Relaxed structures from a DFT study of gaseous Te(NHMe)2; name: bis(methylamido)tellurium

They can include metastable forms and fragments. An ion may have rearranged or come apart. Learned potentials proposed many of the starting structures.

The neutral form of Te(NHMe)2 (2 C, 8 H, 2 N and 1 Te atoms, singlet), relaxed in ωB97X-D3(BJ):
13
pbc="F F F"
Te -0.374 -1.266 -1.417
C 1.393 -0.935 0.997
N 1.36 -1.159 -0.442
H 0.616 -1.551 1.474
H 1.218 0.116 1.293
H 2.368 -1.247 1.409
H 2.078 -0.653 -0.941
C -1.598 1.117 -0.045
N -1.159 0.562 -1.317
H -2.123 0.336 0.526
H -0.774 1.499 0.586
H -2.309 1.944 -0.214
H -0.695 1.237 -1.908

The cation of Te(NHMe)2 (2 C, 8 H, 2 N and 1 Te atoms, charge +1, doublet), relaxed in ωB97X-D3(BJ):
13
pbc="F F F"
Te 0.638 -0.24 -1.817
C 1.568 -0.752 0.972
N 0.712 -1.204 -0.138
H 1.197 -1.204 1.903
H 1.491 0.34 1.073
H 2.626 -1.026 0.837
H 0.618 -2.207 -0.232
C -1.593 0.922 -0.066
N -0.837 0.933 -1.312
H -1.369 0.003 0.489
H -1.328 1.796 0.551
H -2.669 0.958 -0.296
H -1.052 1.682 -1.963

The anion of Te(NHMe)2 (2 C, 8 H, 2 N and 1 Te atoms, charge -1, doublet), relaxed in ωB97X-D3(BJ):
13
pbc="F F F"
Te 0.548 0.954 0.759
C 1.88 -1.847 0.337
N 1.733 -0.818 1.348
H 2.286 -1.39 -0.583
H 0.933 -2.353 0.043
H 2.59 -2.644 0.649
H 1.297 -1.216 2.175
C -1.877 1.48 -1.145
N -1.321 1.941 0.112
H -1.104 1.558 -1.929
H -2.219 0.421 -1.146
H -2.741 2.1 -1.474
H -2.006 1.814 0.852
